Relaxed structures: Zn0.6875Cd0.3125Se/Zn0.5625Mg0.4375Se0.75Te0.25 on Zn0.75Cd0.25Se(001)

Each layer is strained to the substrate's lattice, and an alloy is one quasirandom cell.

Bulk Zn0.5625Mg0.4375Se0.75Te0.25, strained in its (001) plane (7 Mg, 12 Se, 4 Te and 9 Zn atoms), relaxed in r2SCAN+rVV10:
32
Lattice="8.1515 0 0 0 8.1515 0 0 0 12.0836" pbc="T T T"
Mg 3.925 0.082 0.746
Mg 0.011 4.13 0.733
Zn 0.078 8.131 0.654
Mg 4.049 3.995 0.868
Te 6.192 8.12 2.241
Se 1.911 0.002 2.311
Se 6.157 4.143 2.299
Se 1.972 4.058 2.374
Zn 1.918 6.124 3.736
Zn 1.913 2.012 3.776
Zn 6.222 6.064 3.819
Mg 6.275 2.155 3.851
Te 4.051 6.128 5.235
Te 4.006 1.997 5.335
Se 0.016 6.093 5.308
Se 0.085 2.039 5.422
Zn 0.031 4.099 6.768
Zn 0.012 8.109 6.755
Zn 4.065 8.096 6.92
Mg 4.063 4.109 7.032
Se 1.985 8.098 8.244
Se 6.167 8.103 8.225
Se 1.902 4.112 8.338
Se 6.259 4.105 8.319
Zn 1.918 6.133 9.698
Zn 6.251 6.14 9.703
Mg 2.007 2.01 9.784
Mg 6.175 1.996 9.797
Te 4.071 6.086 11.159
Se 0.025 6.178 11.24
Se 4.077 2.07 11.271
Se 0.029 2.008 11.374

A superlattice of the two layers (6 Cd, 11 Mg, 41 Se, 7 Te and 31 Zn atoms), relaxed in r2SCAN:
96
Lattice="8.1515 0 0 0 8.1515 0 0 0 35.6001" pbc="T T T"
Zn 0.015 8.114 0.682
Zn 0.03 4.094 0.759
Zn 4.046 4.081 0.889
Cd 4.086 8.126 0.897
Se 2.003 4.095 2.249
Se 6.147 4.091 2.207
Se 1.875 8.13 2.271
Se 6.295 8.132 2.271
Zn 1.981 2.033 3.603
Zn 6.177 2.044 3.6
Zn 1.989 6.117 3.655
Zn 6.183 6.105 3.661
Se 4.076 1.938 4.889
Se 4.072 6.219 4.953
Se 0.006 2.052 5.058
Se 0.024 6.102 5.119
Zn 4.051 0.031 6.432
Cd 4.037 4.054 6.448
Zn 0.023 0.028 6.467
Zn 0.024 4.051 6.469
Se 6.104 0.01 7.789
Se 2.044 0.117 7.9
Se 6.219 4.075 7.885
Se 1.919 3.973 7.997
Zn 1.991 2.03 9.483
Cd 6.156 2.017 9.491
Cd 1.998 6.145 9.469
Cd 6.17 6.144 9.474
Se 3.969 2.142 10.933
Se 4.086 6.005 11.045
Se 0.103 2.008 11.078
Se 0.006 6.138 11.188
Zn 0.026 0.026 12.547
Cd 4.074 0.032 12.486
Zn 0.013 4.047 12.486
Zn 4.069 4.043 12.489
Se 6.122 4.045 13.89
Se 2.037 4.061 13.883
Se 1.96 0.009 14.021
Se 6.212 0.021 14.002
Zn 2.026 2.076 15.332
Zn 2.035 6.07 15.3
Zn 6.142 6.089 15.313
Zn 6.141 2.057 15.366
Se 4.064 2.082 16.709
Se 0.031 6.12 16.715
Se 4.068 6.065 16.667
Se 0.027 2.033 16.758
Zn 0.073 8.137 18.12
Mg 3.913 8.134 18.136
Mg 0.013 4.094 18.265
Mg 4.048 4.092 18.293
Te 6.162 8.127 19.674
Se 2.002 4.063 19.843
Se 6.13 4.149 19.764
Se 1.928 8.15 19.752
Zn 1.937 2.007 21.229
Zn 1.917 6.131 21.197
Mg 6.246 2.154 21.292
Zn 6.222 6.08 21.264
Te 4.054 6.13 22.696
Se 0.074 2.041 22.847
Te 4.007 2.013 22.81
Se 0.01 6.096 22.763
Zn 0.026 4.091 24.22
Zn 0.005 8.121 24.197
Zn 4.067 8.102 24.369
Mg 4.067 4.123 24.508
Se 1.982 8.105 25.689
Se 6.165 8.114 25.681
Se 1.898 4.108 25.795
Se 6.26 4.102 25.786
Zn 1.918 6.14 27.139
Mg 1.999 2.004 27.234
Zn 6.245 6.149 27.156
Mg 6.157 1.995 27.263
Te 4.064 6.097 28.612
Se 4.06 2.069 28.733
Se 0.024 6.184 28.682
Se 0.02 1.98 28.815
Mg 0.013 4.116 30.204
Zn 0.061 8.118 30.205
Mg 3.901 0.082 30.292
Mg 4.046 4.007 30.395
Se 6.179 4.139 31.78
Te 6.17 8.109 31.796
Se 1.948 4.058 31.862
Se 1.9 8.144 31.869
Zn 1.895 2.036 33.294
Zn 6.24 6.026 33.343
Zn 1.904 6.089 33.277
Mg 6.309 2.179 33.353
Te 4.019 2.118 34.799
Te 4.056 6.014 34.75
Se 0.013 6.078 34.864
Se 0.084 2.051 34.967
